Relaxed structures: Fm-3m SrSe(100) on P-62m CaAgAs(10-10)

5 cells of SrSe(100) on 3 of CaAgAs(10-10), with [011] along [0001]; the film is strained by −2.5% and −3.5% in the plane and +1.0% along its normal. The learned potential PET-MAD placed the film on the substrate, for up to three pairs of terminations. DFT then relaxed up to 6 Å on each side of the interface, with the rest of the substrate held and the rest of the film rigid, and the same atoms of each slab alone.

The interface (36 Ag, 36 As, 36 Ca, 30 Se and 30 Sr atoms), relaxed in r2SCAN+rVV10:
168
Lattice="4.2642 0 0 0 21.5411 0 0 0 56" pbc="T T F"
As 0.001 0.005 7.249
As 0.001 7.186 7.249
As 0.001 14.366 7.249
Ca 4.263 2.899 7.337
Ca 4.263 10.079 7.337
Ca 4.263 17.259 7.337
Ag 2.132 5.588 7.506
Ag 2.132 12.768 7.506
Ag 2.132 19.948 7.506
Ag 2.127 0.902 8.798
Ag 2.127 8.082 8.798
Ag 2.127 15.263 8.798
As 2.132 3.571 9.251
As 2.132 10.751 9.251
As 2.132 17.932 9.251
Ca 4.263 5.732 9.85
Ca 4.263 12.912 9.85
Ca 4.263 20.093 9.85
Ca 4.263 2.072 10.893
Ca 4.263 9.253 10.893
Ca 4.263 16.433 10.893
As 2.131 7.178 11.415
As 2.131 14.358 11.415
As 2.131 21.539 11.415
Ag 2.132 4.486 11.903
Ag 2.132 11.667 11.903
Ag 2.132 18.847 11.903
Ag 2.132 1.798 13.455
As 0 3.59 13.455
Ca 0 6.562 13.455
Ag 2.132 8.979 13.455
As 0 10.771 13.455
Ca 0 13.742 13.455
Ag 2.132 16.159 13.455
As 0 17.951 13.455
Ca 0 20.922 13.455
Ag 2.132 4.486 15.006
Ag 2.132 11.667 15.006
Ag 2.132 18.847 15.006
As 2.132 0 15.527
As 2.132 7.18 15.527
As 2.132 14.361 15.527
Ca 0 2.104 16.028
Ca 0 9.285 16.028
Ca 0 16.465 16.028
Ca 0 5.695 17.1
Ca 0 12.875 17.1
Ca 0 20.055 17.1
As 2.132 3.59 17.6
As 2.132 10.771 17.6
As 2.132 17.951 17.6
Ag 2.132 0.896 18.121
Ag 2.132 8.076 18.121
Ag 2.132 15.257 18.121
As 0 0 19.673
Ca 0 2.971 19.673
Ag 2.132 5.388 19.673
As 0 7.18 19.673
Ca 0 10.152 19.673
Ag 2.132 12.569 19.673
As 0 14.361 19.673
Ca 0 17.332 19.673
Ag 2.132 19.749 19.673
Ag 2.132 0.896 21.225
Ag 2.132 8.076 21.225
Ag 2.132 15.257 21.225
As 2.132 3.59 21.746
As 2.132 10.771 21.746
As 2.132 17.951 21.746
Ca 0 5.695 22.246
Ca 0 12.875 22.246
Ca 0 20.055 22.246
Ca 0 2.104 23.318
Ca 0 9.285 23.318
Ca 0 16.465 23.318
As 2.132 0 23.818
As 2.132 7.18 23.818
As 2.132 14.361 23.818
Ag 2.132 4.486 24.34
Ag 2.132 11.667 24.34
Ag 2.132 18.847 24.34
Ag 2.132 1.831 25.849
As 0 10.749 25.835
Ag 2.132 16.169 25.843
As 0 17.982 25.81
As 0 3.613 25.854
Ag 2.132 8.942 25.914
Ca 0 13.718 25.886
Ca 0 20.941 25.866
Ca 0 6.562 25.987
Ag 2.131 11.696 27.341
Ag 2.132 18.888 27.373
Ag 2.132 4.506 27.458
As 2.132 14.342 27.901
As 2.132 21.512 27.895
As 2.132 7.146 28.153
Ca 0.001 16.645 28.345
Ca 0.001 2.155 28.417
Ca 0 9.414 28.468
Ca 0.001 20.067 29.563
As 2.132 10.957 29.84
Ca 0 12.91 29.778
As 2.132 3.516 29.915
Ca 0 5.483 29.88
As 2.133 18.117 29.958
Ag 2.133 15.594 30.099
Ag 2.134 0.859 30.34
Ag 2.131 8.432 30.472
Se 0 0.269 32.24
Se 0.001 8.832 32.835
Sr 2.133 11.089 32.842
Se 0.001 13.324 32.837
Sr 2.133 2.642 32.863
Sr 2.133 19.572 32.896
Se 0.001 4.724 33.115
Sr 2.133 15.496 33.183
Sr 2.133 6.762 33.25
Se 0.001 17.558 33.292
Se 2.133 2.459 36.075
Sr 0.001 8.969 36.136
Se 2.133 11.098 36.086
Sr 0.001 13.251 36.111
Se 2.133 19.775 36.136
Sr 0.001 0.326 36.163
Sr 0.001 4.625 36.195
Se 2.133 15.391 36.245
Sr 0.001 17.585 36.244
Se 2.133 6.802 36.255
Se 0.001 0.335 39.318
Sr 2.133 2.489 39.318
Se 0.001 4.643 39.318
Sr 2.133 6.797 39.318
Se 0.001 8.951 39.318
Sr 2.133 11.106 39.318
Se 0.001 13.26 39.318
Sr 2.133 15.414 39.318
Se 0.001 17.568 39.318
Sr 2.133 19.722 39.318
Sr 0.001 0.335 42.476
Se 2.133 2.489 42.476
Sr 0.001 4.643 42.476
Se 2.133 6.797 42.476
Sr 0.001 8.951 42.476
Se 2.133 11.106 42.476
Sr 0.001 13.26 42.476
Se 2.133 15.414 42.476
Sr 0.001 17.568 42.476
Se 2.133 19.722 42.476
Se 0.002 0.34 45.609
Sr 2.135 2.493 45.635
Se 0.002 4.648 45.609
Sr 2.135 6.801 45.635
Se 0.002 8.956 45.609
Sr 2.135 11.11 45.635
Se 0.002 13.264 45.609
Sr 2.135 15.418 45.635
Se 0.002 17.572 45.609
Sr 2.135 19.726 45.635
Sr 0.003 0.34 48.703
Sr 0.003 4.648 48.703
Sr 0.003 8.957 48.703
Sr 0.003 13.265 48.703
Sr 0.003 17.573 48.703
Se 2.135 2.495 48.789
Se 2.135 6.803 48.789
Se 2.135 11.111 48.789
Se 2.135 15.42 48.789
Se 2.135 19.728 48.789

The strained slab of Fm-3m SrSe(100) alone (30 Se and 30 Sr atoms), relaxed in r2SCAN+rVV10:
60
Lattice="4.2642 0 0 0 21.5411 0 0 0 28.8" pbc="T T F"
Se 0.003 0.34 6.511
Se 0.002 4.649 6.51
Se 0.002 8.957 6.511
Se 0 13.264 6.511
Se 0.001 17.573 6.51
Sr 2.135 2.494 6.595
Sr 2.134 6.802 6.594
Sr 2.133 11.11 6.596
Sr 2.133 15.418 6.597
Sr 2.133 19.726 6.593
Sr 0.001 0.338 9.659
Se 2.131 2.493 9.687
Sr 4.264 4.646 9.659
Se 2.131 6.801 9.686
Sr 0 8.954 9.659
Se 2.131 11.109 9.687
Sr 4.263 13.262 9.658
Se 2.13 15.418 9.687
Sr 4.262 17.571 9.661
Se 2.132 19.724 9.686
Se 4.263 0.336 12.82
Sr 2.131 2.49 12.82
Se 4.263 4.644 12.82
Sr 2.131 6.798 12.82
Se 4.263 8.952 12.82
Sr 2.131 11.106 12.82
Se 4.263 13.26 12.82
Sr 2.131 15.414 12.82
Se 4.263 17.568 12.82
Sr 2.131 19.723 12.82
Sr 4.263 0.336 15.977
Se 2.131 2.49 15.977
Sr 4.263 4.644 15.977
Se 2.131 6.798 15.977
Sr 4.263 8.952 15.977
Se 2.131 11.106 15.977
Sr 4.263 13.26 15.977
Se 2.131 15.414 15.977
Sr 4.263 17.568 15.977
Se 2.131 19.723 15.977
Se 0.001 0.34 19.111
Sr 2.134 2.494 19.137
Se 0.001 4.648 19.111
Sr 2.134 6.802 19.137
Se 0.001 8.956 19.111
Sr 2.134 11.11 19.137
Se 0.001 13.264 19.111
Sr 2.134 15.418 19.137
Se 0.001 17.573 19.111
Sr 2.134 19.726 19.137
Sr 0.002 0.341 22.204
Sr 0.002 4.649 22.204
Sr 0.002 8.957 22.204
Sr 0.002 13.265 22.204
Sr 0.002 17.573 22.204
Se 2.134 2.495 22.29
Se 2.134 6.803 22.29
Se 2.134 11.112 22.29
Se 2.134 15.42 22.29
Se 2.134 19.728 22.29

The interface (36 Ag, 36 As, 36 Ca, 30 Se and 30 Sr atoms), relaxed in r2SCAN+rVV10:
168
Lattice="4.2642 0 0 0 21.5411 0 0 0 56" pbc="T T F"
Ca 4.262 1.94 6.917
Ca 4.262 9.12 6.917
Ca 4.262 16.301 6.917
As 2.13 0.12 7.306
As 2.13 7.3 7.306
As 2.13 14.481 7.306
Ag 2.128 4.766 8.046
Ag 2.128 11.946 8.046
Ag 2.128 19.126 8.046
As 4.262 3.612 9.335
Ca 4.262 6.623 9.34
As 4.262 10.793 9.335
Ca 4.262 13.804 9.34
As 4.262 17.973 9.335
Ca 4.262 20.984 9.34
Ag 2.131 1.835 9.413
Ag 2.131 9.016 9.413
Ag 2.131 16.196 9.413
Ag 2.132 4.492 10.955
Ag 2.132 11.672 10.955
Ag 2.132 18.852 10.955
As 2.131 0.01 11.476
As 2.131 7.19 11.476
As 2.131 14.371 11.476
Ca 0 2.104 11.943
Ca 0 9.285 11.943
Ca 0 16.465 11.943
Ca 0 5.695 13.015
Ca 0 12.875 13.015
Ca 0 20.055 13.015
As 2.132 3.59 13.515
As 2.132 10.771 13.515
As 2.132 17.951 13.515
Ag 2.132 0.896 14.036
Ag 2.132 8.076 14.036
Ag 2.132 15.257 14.036
As 0 0 15.588
Ca 0 2.971 15.588
Ag 2.132 5.388 15.588
As 0 7.18 15.588
Ca 0 10.152 15.588
Ag 2.132 12.569 15.588
As 0 14.361 15.588
Ca 0 17.332 15.588
Ag 2.132 19.749 15.588
Ag 2.132 0.896 17.14
Ag 2.132 8.076 17.14
Ag 2.132 15.257 17.14
As 2.132 3.59 17.661
As 2.132 10.771 17.661
As 2.132 17.951 17.661
Ca 0 5.695 18.161
Ca 0 12.875 18.161
Ca 0 20.055 18.161
Ca 0 2.104 19.233
Ca 0 9.285 19.233
Ca 0 16.465 19.233
As 2.132 0 19.734
As 2.132 7.18 19.734
As 2.132 14.361 19.734
Ag 2.132 4.486 20.255
Ag 2.132 11.667 20.255
Ag 2.132 18.847 20.255
Ag 2.132 1.798 21.806
As 0 3.59 21.806
Ca 0 6.562 21.806
Ag 2.132 8.979 21.806
As 0 10.771 21.806
Ca 0 13.742 21.806
Ag 2.132 16.159 21.806
As 0 17.951 21.806
Ca 0 20.922 21.806
Ag 2.132 4.486 23.358
Ag 2.132 11.667 23.358
Ag 2.132 18.847 23.358
As 2.132 0 23.879
As 2.132 7.18 23.879
As 2.132 14.361 23.879
Ca 0 2.104 24.38
Ca 0 9.285 24.38
Ca 0 16.465 24.38
Ca 0.001 20.026 25.42
Ca 0 5.692 25.47
Ca 0 12.869 25.464
As 2.133 3.594 25.919
As 2.132 10.759 25.94
As 2.133 17.948 25.938
Ag 2.135 0.885 26.38
Ag 2.135 15.262 26.448
Ag 2.13 8.039 26.465
Ca 0.002 2.96 27.996
Ag 2.135 5.384 28.015
Ag 2.133 12.609 27.977
Ag 2.135 19.771 27.988
As 0.003 21.538 27.955
Ca 0 10.141 28.064
As 0.001 14.428 28.068
Ca 0.002 17.428 28.102
As 0.001 7.129 28.154
Ag 2.135 1.031 29.28
Ag 2.134 8.277 29.425
Ag 2.135 15.574 29.401
As 2.134 3.54 30.018
As 2.131 10.861 30.037
As 2.133 18.146 30.146
Ca 4.264 12.735 30.448
Ca 0.001 20.057 30.469
Ca 0.002 5.327 30.575
Sr 2.135 2.311 32.925
Se 0.003 0.027 33.041
Sr 2.134 10.773 33.186
Se 0.002 8.631 33.344
Se 0.003 13.072 33.278
Sr 2.135 15.288 33.323
Se 0.002 4.492 33.392
Se 0.003 17.329 33.533
Sr 2.135 19.368 33.46
Sr 2.134 6.603 33.639
Sr 0.003 0.12 36.406
Se 2.135 2.244 36.354
Se 2.135 10.879 36.438
Sr 0.003 4.368 36.501
Sr 0.003 8.748 36.501
Sr 0.003 13.027 36.454
Se 2.135 15.165 36.49
Sr 0.003 17.324 36.547
Se 2.135 19.517 36.529
Se 2.135 6.558 36.598
Se 0.003 0.102 39.637
Sr 2.135 2.256 39.637
Se 0.003 4.411 39.637
Sr 2.135 6.565 39.637
Se 0.003 8.719 39.637
Sr 2.135 10.873 39.637
Se 0.003 13.027 39.637
Sr 2.135 15.181 39.637
Se 0.003 17.335 39.637
Sr 2.135 19.489 39.637
Sr 0.003 0.102 42.795
Se 2.135 2.256 42.795
Sr 0.003 4.411 42.795
Se 2.135 6.565 42.795
Sr 0.003 8.719 42.795
Se 2.135 10.873 42.795
Sr 0.003 13.027 42.795
Se 2.135 15.181 42.795
Sr 0.003 17.335 42.795
Se 2.135 19.489 42.795
Se 0.005 0.107 45.928
Se 0.005 4.415 45.928
Se 0.005 8.723 45.928
Se 0.005 13.031 45.928
Se 0.005 17.34 45.928
Sr 2.138 2.26 45.954
Sr 2.138 6.569 45.954
Sr 2.138 10.877 45.954
Sr 2.138 15.185 45.954
Sr 2.138 19.493 45.954
Sr 0.006 0.107 49.022
Sr 0.006 4.416 49.022
Sr 0.006 8.724 49.022
Sr 0.006 13.032 49.022
Sr 0.006 17.34 49.022
Se 2.138 2.262 49.108
Se 2.138 6.57 49.108
Se 2.138 10.879 49.108
Se 2.138 15.187 49.108
Se 2.138 19.495 49.108

The interface (36 Ag, 36 As, 36 Ca, 30 Se and 30 Sr atoms), relaxed in r2SCAN+rVV10:
168
Lattice="4.2642 0 0 0 21.5411 0 0 0 56" pbc="T T F"
Ag 2.128 1.228 7.139
Ag 2.128 8.409 7.139
Ag 2.128 15.589 7.139
As 2.134 3.754 7.368
As 2.134 10.934 7.368
As 2.134 18.115 7.368
Ca 0.002 5.638 7.735
Ca 0.002 12.818 7.735
Ca 0.002 19.998 7.735
Ca 4.261 2.271 8.965
Ca 4.261 9.451 8.965
Ca 4.261 16.632 8.965
As 2.131 7.157 9.41
As 2.131 14.337 9.41
As 2.131 21.518 9.41
Ag 2.128 4.495 9.963
Ag 2.128 11.676 9.963
Ag 2.128 18.856 9.963
Ag 2.133 1.818 11.489
As 4.264 3.614 11.544
Ca 4.263 6.577 11.469
Ag 2.133 8.998 11.489
As 4.264 10.794 11.544
Ca 4.263 13.757 11.469
Ag 2.133 16.179 11.489
As 4.264 17.974 11.544
Ca 4.263 20.938 11.469
Ag 2.132 4.486 13.019
Ag 2.132 11.667 13.019
Ag 2.132 18.847 13.019
As 2.132 0 13.54
As 2.132 7.18 13.54
As 2.132 14.361 13.54
Ca 0 2.104 14.04
Ca 0 9.285 14.04
Ca 0 16.465 14.04
Ca 0 5.695 15.112
Ca 0 12.875 15.112
Ca 0 20.055 15.112
As 2.132 3.59 15.612
As 2.132 10.771 15.612
As 2.132 17.951 15.612
Ag 2.132 0.896 16.134
Ag 2.132 8.076 16.134
Ag 2.132 15.257 16.134
As 0 0 17.685
Ca 0 2.971 17.685
Ag 2.132 5.388 17.685
As 0 7.18 17.685
Ca 0 10.152 17.685
Ag 2.132 12.569 17.685
As 0 14.361 17.685
Ca 0 17.332 17.685
Ag 2.132 19.749 17.685
Ag 2.132 0.896 19.237
Ag 2.132 8.076 19.237
Ag 2.132 15.257 19.237
As 2.132 3.59 19.758
As 2.132 10.771 19.758
As 2.132 17.951 19.758
Ca 0 5.695 20.259
Ca 0 12.875 20.259
Ca 0 20.055 20.259
Ca 0 2.104 21.33
Ca 0 9.285 21.33
Ca 0 16.465 21.33
As 2.132 0 21.831
As 2.132 7.18 21.831
As 2.132 14.361 21.831
Ag 2.132 4.486 22.352
Ag 2.132 11.667 22.352
Ag 2.132 18.847 22.352
Ag 2.132 1.798 23.904
As 0 3.59 23.904
Ca 0 6.562 23.904
Ag 2.132 8.979 23.904
As 0 10.771 23.904
Ca 0 13.742 23.904
Ag 2.132 16.159 23.904
As 0 17.951 23.904
Ca 0 20.922 23.904
Ag 2.132 4.486 25.455
Ag 2.132 11.667 25.455
Ag 2.132 18.847 25.455
As 2.132 14.37 25.896
As 2.131 7.181 25.963
As 2.132 21.528 25.956
Ca 4.263 2.087 26.512
Ca 4.263 9.244 26.465
Ca 0.001 16.456 26.483
Ca 0 12.857 27.395
Ca 4.261 5.762 27.596
Ca 0.001 20.055 27.596
As 2.131 10.754 28.015
As 2.13 3.619 28.116
As 2.136 17.918 28.209
Ag 2.133 15.218 28.449
Ag 2.131 0.898 28.551
Ag 2.13 8.155 28.614
Ag 2.126 5.684 29.915
Ag 2.131 12.706 29.874
As 4.263 14.281 29.854
As 4.262 0.091 29.994
Ca 0.002 10.358 29.999
Ca 4.263 2.962 30.1
Ca 0.011 17.056 30.094
Ag 2.132 19.939 30.108
As 4.258 7.361 30.194
Se 2.104 11.414 32.49
Se 2.107 3.093 32.554
Sr 4.234 13.791 32.797
Se 2.1 16.106 32.92
Sr 4.234 0.781 32.998
Sr 4.239 5.333 33.008
Sr 4.237 9.252 33.264
Se 2.102 20.228 33.269
Sr 4.231 18.201 33.444
Se 2.107 7.282 33.495
Se 4.235 13.76 36.094
Se 4.235 0.893 36.231
Sr 2.103 3.03 36.213
Sr 2.103 11.622 36.245
Sr 2.102 15.911 36.212
Se 4.236 5.124 36.28
Se 4.236 9.507 36.33
Sr 2.102 20.292 36.34
Sr 2.104 7.282 36.405
Se 4.234 18.078 36.396
Sr 4.235 0.856 39.436
Se 2.103 3.01 39.436
Sr 4.235 5.164 39.436
Se 2.103 7.318 39.436
Sr 4.235 9.472 39.436
Se 2.103 11.627 39.436
Sr 4.235 13.781 39.436
Se 2.103 15.935 39.436
Sr 4.235 18.089 39.436
Se 2.103 20.243 39.436
Se 4.235 0.856 42.593
Sr 2.103 3.01 42.593
Se 4.235 5.164 42.593
Sr 2.103 7.318 42.593
Se 4.235 9.472 42.593
Sr 2.103 11.627 42.593
Se 4.235 13.781 42.593
Sr 2.103 15.935 42.593
Se 4.235 18.089 42.593
Sr 2.103 20.243 42.593
Se 2.105 3.014 45.727
Se 2.105 7.323 45.727
Se 2.105 11.631 45.727
Se 2.105 15.939 45.727
Se 2.105 20.247 45.727
Sr 4.238 0.86 45.753
Sr 4.238 5.168 45.753
Sr 4.238 9.476 45.753
Sr 4.238 13.785 45.753
Sr 4.238 18.093 45.753
Sr 2.106 3.015 48.82
Sr 2.106 7.323 48.82
Sr 2.106 11.632 48.82
Sr 2.106 15.94 48.82
Sr 2.106 20.248 48.82
Se 4.238 0.862 48.906
Se 4.238 5.17 48.906
Se 4.238 9.478 48.906
Se 4.238 13.786 48.906
Se 4.238 18.094 48.906
